Relaxed structures: Imma BaAg2(121) on P21/m Pt6Si5(001)

2 cells of BaAg2(121) on 5 of Pt6Si5(001), with [3-1-1] along [120]; the film is strained by −0.1% and −4.2% in the plane and +2.5% along its normal. The learned potential PET-MAD placed the film on the substrate, for up to three pairs of terminations. DFT then relaxed up to 6 Å on each side of the interface, with the rest of the substrate held and the rest of the film rigid, and the same atoms of each slab alone.

The interface (32 Ag, 16 Ba, 60 Pt and 50 Si atoms), relaxed in r2SCAN+rVV10:
158
Lattice="-7.0362 6.1741 0 -10.5543 -6.1741 0 0 0 40.32" pbc="T T F"
Pt -14.948 -1.563 7.439
Pt -11.43 -1.562 7.439
Pt -7.912 -1.562 7.439
Pt -4.394 -1.562 7.439
Pt -7.912 4.612 7.439
Si -11.429 -5.386 7.561
Pt -13.19 -3.828 7.604
Pt -9.671 -3.828 7.604
Si -14.947 0.788 7.561
Si -11.429 0.788 7.561
Si -7.911 0.788 7.561
Si -4.393 0.788 7.561
Pt -13.19 2.346 7.604
Pt -9.671 2.346 7.604
Pt -6.153 2.346 7.604
Si -13.19 -1.814 8.977
Si -9.672 -1.814 8.977
Si -6.154 -1.814 8.977
Si -9.672 4.36 8.977
Si -6.154 4.36 8.977
Si -9.675 -4.603 9.812
Si -13.193 1.571 9.812
Si -9.675 1.571 9.812
Si -6.157 1.571 9.812
Si -2.639 1.571 9.812
Pt -14.954 -0.195 9.902
Pt -11.436 -0.195 9.902
Pt -7.918 -0.195 9.902
Pt -4.4 -0.195 9.902
Pt -0.882 -0.195 9.902
Pt -13.194 -1.91 11.411
Pt -9.675 -1.91 11.411
Pt -6.157 -1.91 11.411
Pt -9.675 4.264 11.411
Pt -6.157 4.264 11.411
Pt -11.436 -4.189 11.485
Pt -7.917 -4.189 11.485
Pt -11.436 1.985 11.485
Pt -7.918 1.985 11.485
Pt -4.399 1.985 11.485
Si -14.952 -0.448 12.333
Si -11.434 -0.448 12.333
Si -7.916 -0.448 12.333
Si -4.398 -0.448 12.333
Si -0.879 -0.448 12.333
Si -13.193 -3.55 13.192
Si -9.675 -3.549 13.192
Si -6.157 -3.55 13.192
Si -9.675 2.625 13.192
Si -6.157 2.625 13.192
Pt -11.434 -4.956 14.205
Pt -13.193 -1.218 14.156
Pt -9.675 -1.218 14.156
Pt -6.157 -1.218 14.156
Pt -2.639 -1.218 14.156
Pt -14.952 1.218 14.205
Pt -11.434 1.218 14.205
Pt -7.916 1.219 14.205
Pt -4.398 1.218 14.205
Pt -6.157 4.956 14.156
Si -11.434 -2.625 15.17
Si -7.916 -2.625 15.17
Si -11.434 3.549 15.17
Si -7.916 3.549 15.17
Si -4.398 3.549 15.17
Si -16.711 0.448 16.028
Si -13.193 0.448 16.028
Si -9.675 0.448 16.028
Si -6.157 0.448 16.028
Si -2.639 0.448 16.028
Pt -11.439 -4.266 16.947
Pt -7.894 -4.281 16.943
Pt -9.658 -1.99 16.861
Pt -6.177 -1.956 16.868
Pt -13.175 -1.945 16.883
Pt -7.921 1.895 16.933
Pt -9.637 4.213 16.87
Pt -6.179 4.202 16.872
Pt -11.448 1.923 16.953
Pt -4.395 1.921 16.954
Pt -9.714 0.198 18.449
Si -4.388 -1.657 18.485
Si -14.956 -1.645 18.524
Si -11.417 -1.623 18.526
Si -7.925 -1.549 18.515
Pt -16.703 0.223 18.463
Pt -13.176 0.225 18.53
Pt -6.135 0.226 18.481
Pt -2.659 0.218 18.491
Si -7.921 4.643 18.539
Si -7.952 1.816 19.309
Si -11.387 -4.364 19.364
Si -7.893 -4.367 19.355
Si -11.444 1.827 19.404
Si -4.412 1.829 19.389
Pt -7.912 -2.397 20.724
Pt -7.893 3.778 20.744
Si -6.133 5.332 20.703
Pt -11.447 -2.398 20.787
Pt -4.408 -2.359 20.775
Si -9.679 -0.852 20.767
Si -13.19 -0.833 20.774
Si -6.172 -0.817 20.769
Si -2.637 -0.835 20.775
Pt -4.382 3.787 20.819
Pt -9.647 1.477 20.918
Pt -6.225 1.515 20.929
Pt -2.621 1.543 20.932
Pt -9.602 -4.677 20.969
Pt -13.223 1.521 21.04
Ag -0.866 0.12 22.603
Ag -11.391 -0.135 22.795
Ag -7.95 0.091 22.918
Ag -6.269 -2.386 22.962
Ag -6.351 3.103 23.141
Ag -13.003 -2.927 23.202
Ba -15.034 -0.227 23.497
Ba -4.356 0.43 23.507
Ba -9.819 3.01 23.579
Ba -9.557 -2.863 23.677
Ag -12.682 1.675 24.491
Ag -7.48 4.916 24.876
Ag -9.633 0.033 25.279
Ag -4.353 3.124 25.404
Ba -11.78 -4.653 26.367
Ag -7.946 -4.526 26.411
Ba -6.432 -1.617 26.352
Ag -2.797 -1.421 26.478
Ba -12.625 -0.835 26.606
Ag -10.999 2.165 26.686
Ba -7.419 2.239 26.656
Ag -16.164 -0.856 26.79
Ag -4.308 0.822 27.244
Ag -9.523 -2.291 27.264
Ag -13.031 1.889 28.652
Ag -7.754 4.976 28.652
Ba -9.813 0.357 29.291
Ba -4.535 3.444 29.291
Ag -11.503 -2.584 29.37
Ag -6.226 0.503 29.37
Ba -9.135 -4.981 29.566
Ba -3.858 -1.894 29.566
Ag -7.382 -2.038 29.677
Ag -2.105 1.049 29.677
Ag -12.978 -0.367 30.366
Ag -7.701 2.72 30.366
Ag -9.468 -2.269 31.516
Ag -4.191 0.818 31.516
Ag -15.184 -0.661 32.188
Ag -9.906 2.426 32.188
Ag -10.932 -0.101 32.371
Ag -5.655 2.986 32.371
Ba -13.42 2.169 32.453
Ba -8.143 5.256 32.453
Ba -12.663 -2.911 32.698
Ba -7.386 0.176 32.698
Ag -9.641 -4.595 32.942
Ag -4.364 -1.508 32.942

The strained slab of Imma BaAg2(121) alone (32 Ag and 16 Ba atoms), relaxed in r2SCAN+rVV10:
48
Lattice="-7.0362 6.1741 0 -10.5543 -6.1741 0 0 0 23.04" pbc="T T F"
Ag -11.187 -5.108 6.532
Ag -5.908 -2.02 6.529
Ba -15.166 -0.61 6.857
Ba -9.889 2.478 6.858
Ba -9.163 -2.618 7.079
Ba -3.885 0.466 7.088
Ag -11.624 -0.333 7.151
Ag -6.347 2.752 7.15
Ag -12.658 -2.867 7.309
Ag -7.38 0.219 7.309
Ag -13.101 1.838 7.965
Ag -7.821 4.924 7.969
Ag -9.561 -0.072 9.144
Ag -4.285 3.017 9.144
Ag -8.144 -4.594 9.81
Ag -2.864 -1.508 9.814
Ba -6.402 -1.658 9.949
Ba -11.68 -4.743 9.95
Ag -16.349 -0.95 10.106
Ag -11.071 2.136 10.105
Ba -12.744 -0.784 10.197
Ba -7.466 2.301 10.197
Ag -9.542 -2.348 10.838
Ag -4.265 0.738 10.836
Ag -13.093 1.864 12.179
Ag -7.816 4.951 12.179
Ba -9.875 0.332 12.818
Ba -4.598 3.419 12.818
Ag -11.565 -2.609 12.896
Ag -6.288 0.478 12.896
Ba -9.197 -5.006 13.093
Ba -3.92 -1.919 13.093
Ag -7.445 -2.063 13.204
Ag -2.167 1.024 13.204
Ag -13.041 -0.392 13.892
Ag -7.763 2.695 13.892
Ag -9.53 -2.294 15.042
Ag -4.253 0.793 15.042
Ag -15.246 -0.686 15.715
Ag -9.969 2.401 15.715
Ag -10.994 -0.126 15.898
Ag -5.717 2.961 15.898
Ba -13.482 2.144 15.979
Ba -8.205 5.231 15.979
Ba -12.725 -2.936 16.224
Ba -7.448 0.152 16.224
Ag -9.703 -4.62 16.469
Ag -4.426 -1.533 16.469

The interface (32 Ag, 16 Ba, 60 Pt and 50 Si atoms), relaxed in r2SCAN+rVV10:
158
Lattice="-7.0362 6.1741 0 -10.5543 -6.1741 0 0 0 40.32" pbc="T T F"
Si -13.189 -2.916 7.282
Si -9.671 -2.916 7.282
Si -6.152 -2.916 7.282
Si -9.67 3.258 7.282
Si -6.152 3.258 7.282
Si -9.671 -5.461 7.851
Pt -14.947 -1.258 7.866
Pt -11.429 -1.258 7.866
Pt -7.911 -1.258 7.866
Pt -4.393 -1.258 7.866
Si -13.189 0.713 7.851
Si -9.671 0.713 7.851
Si -6.153 0.713 7.851
Si -2.635 0.713 7.851
Pt -7.911 4.916 7.866
Pt -11.436 -5.247 9.575
Pt -14.954 0.927 9.575
Pt -11.436 0.927 9.575
Pt -7.918 0.927 9.575
Pt -4.4 0.927 9.575
Pt -13.191 -2.849 9.652
Pt -9.673 -2.848 9.652
Pt -6.155 -2.848 9.652
Pt -9.673 3.326 9.652
Pt -6.155 3.326 9.652
Si -14.949 -1.377 10.415
Si -11.431 -1.377 10.415
Si -7.913 -1.377 10.415
Si -4.395 -1.377 10.415
Si -7.913 4.798 10.415
Si -9.673 -4.529 11.313
Si -13.191 1.645 11.313
Si -9.673 1.645 11.313
Si -6.155 1.645 11.313
Si -2.637 1.645 11.313
Pt -13.193 -2.167 12.302
Pt -9.675 -2.167 12.302
Pt -6.157 -2.167 12.302
Pt -9.675 4.007 12.302
Pt -6.157 4.007 12.302
Pt -14.952 0.27 12.351
Pt -11.434 0.27 12.351
Pt -7.916 0.27 12.351
Pt -4.398 0.27 12.351
Pt -0.879 0.27 12.351
Si -11.434 -3.573 13.316
Si -7.916 -3.573 13.316
Si -11.434 2.601 13.316
Si -7.916 2.601 13.316
Si -4.398 2.601 13.316
Si -16.711 -0.5 14.174
Si -13.193 -0.5 14.174
Si -9.675 -0.5 14.174
Si -6.157 -0.5 14.174
Si -2.639 -0.5 14.174
Pt -13.193 -2.892 15.003
Pt -9.675 -2.892 15.003
Pt -6.157 -2.892 15.003
Pt -9.675 3.282 15.003
Pt -6.157 3.282 15.003
Pt -11.434 -5.221 15.078
Pt -14.952 0.954 15.078
Pt -11.434 0.954 15.078
Pt -7.916 0.954 15.078
Pt -4.398 0.954 15.078
Si -11.44 -2.591 16.634
Pt -6.148 -0.732 16.635
Pt -2.641 -0.734 16.648
Si -4.397 3.551 16.638
Si -7.901 -2.57 16.661
Si -4.401 -2.562 16.679
Pt -16.695 -0.747 16.662
Pt -13.2 -0.741 16.667
Pt -9.671 -0.738 16.654
Si -7.922 3.586 16.665
Si -11.439 -5.352 17.47
Si -14.943 0.848 17.473
Si -7.891 0.814 17.486
Si -4.404 0.799 17.508
Si -11.456 0.859 17.473
Pt -11.458 -3.406 18.819
Pt -4.394 2.758 18.83
Pt -7.91 -3.411 18.853
Pt -7.893 2.74 18.864
Pt -11.431 2.778 18.881
Si -9.7 -1.879 18.999
Si -6.144 4.303 19.049
Si -13.205 -1.848 19.122
Pt -16.726 0.475 19.135
Pt -9.698 0.468 19.128
Pt -6.165 0.412 19.173
Pt -13.197 0.484 19.174
Pt -2.606 0.451 19.159
Si -9.63 4.291 19.189
Si -6.152 -1.895 19.298
Pt -8.038 -1.281 20.744
Pt -14.972 -1.189 20.73
Pt -11.416 -1.241 20.772
Pt -4.332 -1.217 20.831
Pt -7.783 4.858 20.843
Si -11.396 1.123 21.007
Si -7.918 1.061 21.036
Si -11.45 -5.181 21.053
Pt -13.173 -3.563 21.106
Pt -9.742 -3.573 21.106
Si -14.971 1.126 21.114
Pt -6.072 2.47 21.138
Pt -9.625 2.673 21.228
Pt -6.135 -3.542 21.312
Si -4.274 1.042 21.546
Ag -9.701 0.121 22.778
Ag -2.557 -0.57 23.021
Ag -16.657 -0.105 23.071
Ag -4.465 3.654 23.096
Ag -8.131 -3.591 23.402
Ba -6.33 -0.783 23.437
Ag -11.166 2.974 23.482
Ba -12.998 0.042 23.659
Ba -11.587 -3.444 23.78
Ba -7.653 3.058 23.85
Ag -4.025 1.383 24.508
Ag -9.273 -1.52 24.873
Ag -6.123 -3.406 25.545
Ag -0.814 -0.24 25.452
Ba -15.211 -1.865 26.471
Ba -9.948 1.246 26.479
Ag -6.175 1.35 26.491
Ag -11.553 -1.685 26.624
Ba -3.837 -1.103 26.672
Ba -9.184 -4.195 26.806
Ag -7.391 -1.158 26.837
Ag -2.25 1.901 26.761
Ag -13.063 0.554 27.392
Ag -7.727 3.615 27.4
Ag -9.501 -1.462 28.766
Ag -4.224 1.625 28.766
Ba -6.283 -2.994 29.406
Ba -1.006 0.093 29.406
Ag -15.009 0.239 29.484
Ag -9.732 3.326 29.484
Ba -12.642 -2.158 29.68
Ba -7.364 0.929 29.68
Ag -10.889 0.785 29.792
Ag -5.612 3.872 29.792
Ag -9.448 -3.717 30.48
Ag -4.171 -0.63 30.48
Ag -12.974 0.554 31.63
Ag -7.697 3.641 31.63
Ag -11.654 -4.012 32.303
Ag -6.377 -0.925 32.303
Ag -7.402 -3.452 32.486
Ag -2.125 -0.365 32.486
Ba -9.89 -1.182 32.567
Ba -4.613 1.905 32.567
Ba -16.169 -0.087 32.812
Ba -10.892 3 32.812
Ag -13.147 -1.772 33.056
Ag -7.87 1.315 33.056

The interface (32 Ag, 16 Ba, 60 Pt and 50 Si atoms), relaxed in r2SCAN+rVV10:
158
Lattice="-7.0362 6.1741 0 -10.5543 -6.1741 0 0 0 40.32" pbc="T T F"
Pt -11.425 -3.533 7.428
Pt -7.907 -3.533 7.428
Si -13.183 -1.993 7.418
Si -9.665 -1.993 7.418
Si -6.147 -1.994 7.418
Pt -11.425 2.641 7.428
Pt -7.907 2.641 7.428
Pt -4.389 2.641 7.428
Si -9.665 4.181 7.418
Si -6.147 4.181 7.418
Pt -16.705 0.325 7.855
Pt -13.187 0.325 7.855
Pt -9.669 0.325 7.855
Pt -6.151 0.325 7.855
Pt -2.633 0.325 7.855
Si -11.428 -5.225 9.426
Pt -14.951 -1.39 9.378
Pt -11.433 -1.39 9.378
Pt -7.915 -1.39 9.378
Pt -4.397 -1.39 9.378
Si -14.946 0.949 9.426
Si -11.428 0.949 9.426
Si -7.91 0.949 9.426
Si -4.391 0.949 9.426
Pt -7.915 4.784 9.378
Pt -13.189 -3.668 9.725
Pt -9.671 -3.668 9.725
Pt -13.189 2.506 9.725
Pt -9.671 2.506 9.725
Pt -6.152 2.506 9.725
Si -13.192 -1.727 11.081
Si -9.674 -1.727 11.081
Si -6.156 -1.727 11.081
Si -9.674 4.447 11.081
Si -6.156 4.447 11.081
Si -9.675 -4.484 11.923
Pt -14.953 -0.176 11.886
Pt -11.435 -0.176 11.886
Pt -7.917 -0.176 11.886
Pt -4.399 -0.176 11.886
Pt -0.881 -0.176 11.886
Si -13.193 1.69 11.923
Si -9.675 1.69 11.923
Si -6.157 1.69 11.923
Si -2.639 1.69 11.923
Pt -13.193 -1.902 13.479
Pt -9.675 -1.902 13.479
Pt -6.157 -1.902 13.479
Pt -9.675 4.272 13.479
Pt -6.157 4.272 13.479
Pt -11.434 -4.231 13.554
Pt -7.916 -4.231 13.554
Pt -11.434 1.943 13.554
Pt -7.916 1.943 13.554
Pt -4.398 1.943 13.554
Si -14.952 -0.448 14.383
Si -11.434 -0.448 14.383
Si -7.916 -0.448 14.383
Si -4.398 -0.448 14.383
Si -0.879 -0.448 14.383
Si -13.193 -3.55 15.242
Si -9.675 -3.549 15.242
Si -6.157 -3.55 15.242
Si -9.675 2.625 15.242
Si -6.157 2.625 15.242
Pt -11.44 -4.988 16.215
Pt -13.173 -1.203 16.152
Pt -6.131 -1.232 16.224
Pt -14.941 1.206 16.205
Pt -7.905 1.196 16.221
Pt -4.382 1.199 16.234
Pt -6.154 4.945 16.248
Pt -9.675 -1.216 16.268
Pt -2.684 -1.237 16.258
Pt -11.425 1.216 16.263
Si -11.383 -2.621 17.182
Si -7.917 -2.624 17.21
Si -7.936 3.535 17.191
Si -4.399 3.592 17.186
Si -11.437 3.581 17.333
Si -16.72 0.418 18.115
Si -13.153 0.399 18.054
Si -6.149 0.42 18.099
Si -2.647 0.449 18.147
Si -9.699 0.389 18.197
Pt -13.095 -1.967 18.797
Pt -11.408 -4.277 18.874
Pt -7.882 -4.341 18.872
Pt -7.915 1.825 18.9
Pt -4.453 1.974 18.878
Pt -6.319 -1.87 18.989
Pt -11.466 1.89 18.997
Pt -9.482 4.308 19.045
Pt -9.457 -1.914 19.133
Pt -6.508 4.341 19.054
Si -15.005 -1.901 20.246
Si -4.397 -1.817 20.465
Si -11.454 -1.87 20.573
Pt -13.353 0.067 20.562
Pt -5.9 0.332 20.7
Pt -16.646 0.434 20.701
Pt -2.895 0.395 20.714
Si -7.828 -1.274 20.821
Pt -9.696 0.329 20.786
Si -7.952 4.406 20.93
Si -7.738 -4.336 21.243
Si -11.531 -4.335 21.26
Si -7.805 1.779 21.295
Si -11.799 1.622 21.427
Si -4.383 2.172 21.433
Ag -6.231 -2.534 22.472
Ag -0.96 -0.08 22.84
Ag -11.684 -0.58 22.913
Ba -15.143 -0.921 23.346
Ag -7.691 -0.164 23.26
Ag -6.273 2.295 23.337
Ag -12.882 -3.55 23.404
Ba -9.526 -2.989 23.459
Ba -9.782 2.669 23.523
Ba -4.187 -0.16 23.76
Ag -12.92 1.531 24.316
Ag -7.465 4.433 24.871
Ag -9.622 -0.326 25.402
Ag -4.352 2.635 25.514
Ba -6.502 -1.983 26.35
Ag -15.05 1.268 26.262
Ba -11.686 -5.079 26.393
Ba -12.657 -1.169 26.502
Ag -9.81 4.317 26.521
Ag -11.103 1.798 26.575
Ba -7.43 1.815 26.717
Ag -16.145 -1.259 26.771
Ag -9.552 -2.671 27.229
Ag -4.274 0.387 27.314
Ag -13.057 1.494 28.638
Ag -7.779 4.581 28.638
Ba -9.838 -0.038 29.277
Ba -4.561 3.049 29.277
Ag -11.528 -2.979 29.355
Ag -6.251 0.108 29.355
Ba -16.197 0.798 29.552
Ba -10.92 3.885 29.552
Ag -7.408 -2.433 29.663
Ag -2.131 0.654 29.663
Ag -13.004 -0.762 30.351
Ag -7.726 2.325 30.351
Ag -9.493 -2.664 31.502
Ag -4.216 0.423 31.502
Ag -15.209 -1.056 32.174
Ag -9.932 2.031 32.174
Ag -10.957 -0.496 32.357
Ba -13.446 1.774 32.439
Ag -5.68 2.591 32.357
Ba -8.168 4.861 32.439
Ba -12.688 -3.306 32.684
Ba -7.411 -0.218 32.684
Ag -9.666 -4.99 32.928
Ag -4.389 -1.903 32.928
